Relaxed structures from a DFT study of the aqueous cleavage of the Si-O bond of Si(OH)3-OH by HF; no further explicit waters

They can include metastable forms and fragments. Learned potentials proposed many of the starting structures.

The reactants' complex (1 F, 5 H, 4 O and 1 Si atoms, singlet), relaxed in B3LYP-D4 in a continuum of water:
11
pbc="F F F"
O 0.994 -1.211 1.266
Si 0.588 -0.061 0.187
O 0.514 -0.573 -1.357
O 1.703 1.09 0.478
O -0.957 0.489 0.394
F -2.931 0.199 -1.142
H 0.48 -2.031 1.299
H 1.294 -0.982 -1.762
H 1.701 1.9 -0.053
H -1.22 0.871 1.246
H -2.165 0.309 -0.555

The products' complex (1 F, 5 H, 4 O and 1 Si atoms, singlet), relaxed in B3LYP-D4 in a continuum of water:
11
pbc="F F F"
O 1.839 -0.599 0.629
Si 0.997 0.72 0.186
O 1.224 0.78 -1.423
O -0.537 0.77 0.679
O -2.257 -1.116 -0.078
F 1.661 2.022 0.865
H 1.802 -0.904 1.548
H 0.752 1.445 -1.947
H -1.973 -2.003 0.195
H -1.174 0.056 0.391
H -2.333 -1.17 -1.044

An intermediate (1 F, 5 H, 4 O and 1 Si atoms, singlet), relaxed in B3LYP-D4 in a continuum of water:
11
pbc="F F F"
O 1.165 -1.173 -0.216
Si -0.277 0.218 -0.044
O 0.427 0.577 1.412
O -1.266 -1.105 -0.129
O 0.426 0.811 -1.419
F -1.503 1.364 0.049
H 1.145 -1.877 0.454
H -0.011 1.288 1.904
H -2.21 -0.904 -0.045
H 0.028 1.63 -1.749
H 2.075 -0.828 -0.216
